Relaxed structures: In0.3125Ga0.6875N/In0.375Al0.1875Ga0.4375N on In0.0625Ga0.9375N(10−10)

Each layer is strained to the substrate's lattice, and an alloy is one quasirandom cell.

Bulk In0.3125Ga0.6875N, strained in its (10-10) plane (11 Ga, 5 In and 16 N atoms), relaxed in r2SCAN+rVV10:
32
Lattice="10.428 0 0 0 6.408 0 0 -3.204 5.8284" pbc="T T T"
N 5.851 1.715 0.892
N 6.011 4.721 0.879
In 3.913 4.765 0.942
Ga 3.93 1.628 0.982
Ga 9.082 1.621 0.962
N 0.565 1.699 0.987
N 0.588 4.706 1.001
Ga 9.081 4.779 0.969
Ga 6.538 3.203 1.929
In 1.264 0.013 1.991
In 6.514 0.028 1.971
N 8.626 0 1.96
N 3.407 0.087 2.04
N 3.194 3.104 2.037
Ga 1.237 3.187 1.96
N 8.457 3.193 1.959
N 0.514 3.222 3.721
Ga 3.971 3.195 3.845
N 5.924 3.208 3.836
N 0.489 -0.022 3.892
Ga 3.98 0.003 3.901
Ga 9.037 -0.012 3.901
Ga 9.032 3.212 3.854
N 5.903 0.008 3.991
N 3.356 1.612 4.742
In 1.308 -1.628 4.873
N 3.434 -1.617 4.88
Ga 6.494 -1.602 4.878
N 8.443 -1.617 4.892
In 1.242 1.625 4.851
Ga 6.547 1.613 4.858
N 8.49 1.614 4.877

Bulk In0.375Al0.1875Ga0.4375N, strained in its (10-10) plane (3 Al, 7 Ga, 6 In and 16 N atoms), relaxed in r2SCAN+rVV10:
32
Lattice="10.428 0 0 0 6.408 0 0 -3.204 5.8419" pbc="T T T"
N 5.811 4.719 0.845
N 0.562 4.823 0.763
Al 3.922 4.783 0.92
Ga 9.086 4.806 0.927
N 0.524 1.592 0.984
Ga 3.939 1.622 0.973
Ga 9.076 1.596 0.986
N 5.85 1.696 1.016
N 3.362 3.251 1.83
Ga 6.53 3.223 1.917
N 3.453 -0.051 1.953
In 1.302 -0.027 1.979
In 6.479 -0.032 1.989
N 8.616 -0.023 2.034
In 1.252 3.241 1.954
N 8.488 3.221 1.953
N 6.026 3.121 3.788
Ga 3.873 0.033 3.941
Al 9.139 0.025 3.903
N 0.565 0.141 3.942
N 5.774 0.123 3.949
N 0.599 3.063 3.94
In 3.916 3.152 3.87
Ga 9.085 3.17 3.886
In 1.237 -1.594 4.904
In 6.54 -1.576 4.893
N 8.667 -1.565 4.859
Al 1.238 1.589 4.88
Ga 6.537 1.599 4.868
N 8.471 1.553 4.864
N 3.367 -1.531 4.956
N 3.135 1.52 5.005

A superlattice of the two layers (6 Al, 36 Ga, 22 In and 64 N atoms), relaxed in r2SCAN:
128
Lattice="10.428 0 0 0 6.408 0 0 0 23.3406" pbc="T T T"
N 0.635 4.684 0.794
N 5.969 4.724 0.848
In 3.855 4.751 0.888
Ga 9.112 4.765 0.912
Ga 9.102 1.634 0.986
N 0.568 1.71 1.054
Ga 3.877 1.654 1.081
N 5.791 1.731 1.099
Ga 1.232 3.229 1.945
In 1.246 6.365 1.931
N 8.627 6.388 1.926
Ga 6.52 3.249 1.99
N 8.448 3.219 1.951
In 6.506 6.395 2.009
N 3.383 0.057 2.055
N 3.175 3.15 2.1
N 0.502 3.266 3.705
N 0.491 6.392 3.848
Ga 3.969 0.008 3.92
Ga 3.966 3.221 3.89
N 5.921 3.242 3.885
Ga 9.025 3.234 3.854
Ga 9.039 6.401 3.887
N 5.894 0.014 4.023
In 1.237 1.643 4.806
N 3.356 1.623 4.775
Ga 6.542 1.625 4.872
N 8.49 1.623 4.867
In 1.307 4.805 4.871
N 3.428 4.809 4.922
Ga 6.491 4.826 4.918
N 8.44 4.808 4.895
N 6.005 1.528 6.721
N 5.851 4.925 6.748
N 0.602 1.515 6.804
In 3.903 1.582 6.817
Ga 9.091 1.584 6.796
Ga 3.929 4.843 6.843
Ga 9.085 4.835 6.792
N 0.564 4.909 6.805
Ga 6.541 0.007 7.764
In 1.253 3.228 7.823
In 6.527 3.239 7.811
N 8.643 3.212 7.8
Ga 1.239 6.397 7.771
N 8.462 6.407 7.787
N 3.398 3.32 7.924
N 3.195 6.308 7.903
N 0.524 6.395 9.527
N 0.511 3.223 9.744
Ga 3.98 6.385 9.707
N 5.927 6.405 9.656
Ga 9.044 6.404 9.684
Ga 3.985 3.24 9.79
N 5.906 3.215 9.82
Ga 9.052 3.21 9.752
In 1.309 1.561 10.653
N 3.431 1.583 10.67
Ga 6.518 1.593 10.664
N 8.458 1.582 10.704
Ga 6.512 4.818 10.707
N 8.454 4.828 10.727
In 1.318 4.854 10.706
N 3.448 4.843 10.783
Ga 3.987 1.596 12.549
N 5.907 1.679 12.491
N 5.861 4.713 12.543
N 0.519 1.56 12.56
Ga 9.055 1.579 12.616
N 0.519 4.829 12.624
Al 3.995 4.801 12.594
Ga 9.055 4.815 12.638
N 3.377 3.227 13.408
Ga 6.55 3.181 13.523
In 6.491 0.008 13.617
In 1.259 3.175 13.615
N 8.496 3.193 13.615
N 3.476 6.368 13.596
In 1.319 0.015 13.686
N 8.611 6.405 13.721
N 6.021 3.083 15.399
In 3.912 3.134 15.476
Ga 9.093 3.154 15.539
Ga 3.886 0.023 15.583
Al 9.138 0.021 15.573
N 0.562 0.139 15.632
N 5.785 0.111 15.583
N 0.61 3.039 15.607
N 8.471 1.548 16.529
Ga 6.539 1.584 16.514
In 6.534 4.802 16.514
N 8.665 4.829 16.513
N 3.142 1.512 16.632
Al 1.243 1.576 16.56
In 1.241 4.8 16.559
N 3.376 4.857 16.582
N 5.81 1.502 18.331
N 0.565 1.602 18.28
Al 3.923 1.562 18.382
Ga 9.087 1.596 18.425
Ga 3.94 4.815 18.45
N 0.527 4.794 18.485
Ga 9.074 4.794 18.48
N 5.854 4.891 18.496
N 3.354 0.042 19.299
Ga 6.53 0.012 19.41
N 3.458 3.125 19.406
In 1.244 0.025 19.484
N 8.485 0.012 19.451
In 1.307 3.168 19.471
In 6.47 3.159 19.479
N 8.602 3.174 19.518
N 6.031 6.34 21.3
In 3.917 6.393 21.34
Ga 3.875 3.205 21.374
Al 9.117 3.21 21.378
N 0.531 3.307 21.412
Ga 9.065 6.39 21.387
N 5.777 3.321 21.451
N 0.572 6.29 21.479
N 3.045 4.702 22.258
N 8.505 4.749 22.339
Al 1.178 4.76 22.342
Ga 6.575 4.802 22.347
In 1.241 1.631 22.44
N 8.64 1.648 22.372
In 6.505 1.637 22.462
N 3.378 1.689 22.507
